Relaxed surfaces of Re2N (P63/mmc)

Miller indices refer to the conventional cell with roughly a = 2.8 Å, c = 9.8 Å. A slab's termination, or an adsorbate's site, needn't be the most stable one. Unless it was free, the lattice is the bulk crystal's, which may come from another functional.

A (0001) slab (8 N and 16 Re atoms), relaxed in PBEsol:
24
Lattice="2.8269 0 0 0 4.8963 0 0 0 34.0894" pbc="T T F"
N 1.413 4.161 7.569
Re 0 3.25 8.61
Re 1.413 0.852 8.687
Re 0 1.623 10.743
Re 1.413 4.072 10.721
N 0 3.254 12.092
N 1.413 0.8 12.205
Re 0 1.63 13.556
Re 1.413 4.057 13.554
Re 1.413 0.803 15.642
Re 0 3.259 15.633
N 0 1.623 17.019
N 1.413 4.071 17.07
Re 0 3.251 18.447
Re 1.413 0.811 18.456
Re 0 1.609 20.535
Re 1.413 4.079 20.533
N 0 3.248 21.884
N 1.413 0.805 21.998
Re 1.413 4.071 23.347
Re 0 1.624 23.369
Re 0 3.3 25.403
Re 1.413 0.802 25.479
N 0 1.713 26.52

A (0001) slab (4 N and 8 Re atoms), relaxed in PBEsol with the first 6 atoms held:
12
Lattice="2.8269 0 0 -1.4134 2.4481 0 0 0 32.6804" pbc="T T F"
N 1.413 0.816 12.152
Re 0 1.632 13.561
Re 1.413 0.816 15.636
N 0 1.632 17.045
Re 1.413 0.816 18.454
Re 0 1.632 20.528
N 0 1.632 7.438
Re 1.413 0.816 8.559
Re 0 1.632 10.731
N 1.413 0.816 21.931
Re 0 1.632 23.34
Re 1.413 0.816 25.359
